Relaxed structures: Nb4Au

In Nb4Au, every Au atom was replaced by Cu, Pd or Pt. Each began in the structure of Nb4Au, and the atoms and the lattice relaxed within its symmetry.

Nb4Au (Fmmm), relaxed in MS-PBEl (VASP):
{"group": "Fmmm", "cell": {"a": 3.432, "b": 4.387, "c": 23.323}, "sites": [["Au", "4a", 0, 0, 0], ["Nb", "8i", 0, 0, 0.199], ["Nb", "8i", 0, 0, 0.4017]]}

Nb4Au (Fmmm), relaxed in r2SCAN+SOC (our DFT code):
{"group": "Fmmm", "cell": {"a": 3.445, "b": 4.394, "c": 23.441}, "sites": [["Au", "4a", 0, 0, 0], ["Nb", "8i", 0, 0, 0.199], ["Nb", "8i", 0, 0, 0.4016]]}

Nb4Au (Fmmm), relaxed in HSE06 (our DFT code):
{"group": "Fmmm", "cell": {"a": 3.425, "b": 4.359, "c": 23.543}, "sites": [["Au", "4a", 0, 0, 0], ["Nb", "8i", 0, 0, 0.1992], ["Nb", "8i", 0, 0, 0.4009]]}

Nb4Pd (Fmmm), relaxed in r2SCAN (our DFT code):
{"group": "Fmmm", "cell": {"a": 3.395, "b": 4.43, "c": 22.986}, "sites": [["Nb", "8i", 0, 0, 0.1974], ["Nb", "8i", 0, 0, 0.4053], ["Pd", "4a", 0, 0, 0]]}

Nb4Pd (Fmmm), relaxed in PBEsol (our DFT code):
{"group": "Fmmm", "cell": {"a": 3.362, "b": 4.4, "c": 22.775}, "sites": [["Nb", "8i", 0, 0, 0.1976], ["Nb", "8i", 0, 0, 0.4052], ["Pd", "4a", 0, 0, 0]]}

Nb4Pd (Fmmm), relaxed in HSE06 (our DFT code):
{"group": "Fmmm", "cell": {"a": 3.402, "b": 4.406, "c": 22.833}, "sites": [["Nb", "8i", 0, 0, 0.1969], ["Nb", "8i", 0, 0, 0.4049], ["Pd", "4a", 0, 0, 0]]}

Nb4Pt (Fmmm), relaxed in MS-PBEl (VASP):
{"group": "Fmmm", "cell": {"a": 3.487, "b": 4.333, "c": 22.746}, "sites": [["Nb", "8i", 0, 0, 0.1971], ["Nb", "8i", 0, 0, 0.4068], ["Pt", "4a", 0, 0, 0]]}

Nb4Pt (Fmmm), relaxed in r2SCAN+SOC (our DFT code):
{"group": "Fmmm", "cell": {"a": 3.495, "b": 4.358, "c": 22.819}, "sites": [["Nb", "8i", 0, 0, 0.1971], ["Nb", "8i", 0, 0, 0.4065], ["Pt", "4a", 0, 0, 0]]}

Nb4Cu (Fmmm), held on the lattice of Nb4Au, relaxed in r2SCAN (our DFT code):
{"group": "Fmmm", "cell": {"a": 3.442, "b": 4.404, "c": 23.458}, "sites": [["Cu", "4a", 0, 0, 0], ["Nb", "8i", 0, 0, 0.1965], ["Nb", "8i", 0, 0, 0.4081]]}

Nb4Cu (Fmmm), held on the lattice of Nb4Au, relaxed in PBEsol (our DFT code):
{"group": "Fmmm", "cell": {"a": 3.396, "b": 4.377, "c": 23.287}, "sites": [["Cu", "4a", 0, 0, 0], ["Nb", "8i", 0, 0, 0.1967], ["Nb", "8i", 0, 0, 0.4075]]}

Nb4Cu (Fmmm), held on the lattice of Nb4Au, relaxed in HSE06 (our DFT code):
{"group": "Fmmm", "cell": {"a": 3.424, "b": 4.359, "c": 23.547}, "sites": [["Cu", "4a", 0, 0, 0], ["Nb", "8i", 0, 0, 0.1971], ["Nb", "8i", 0, 0, 0.4059]]}
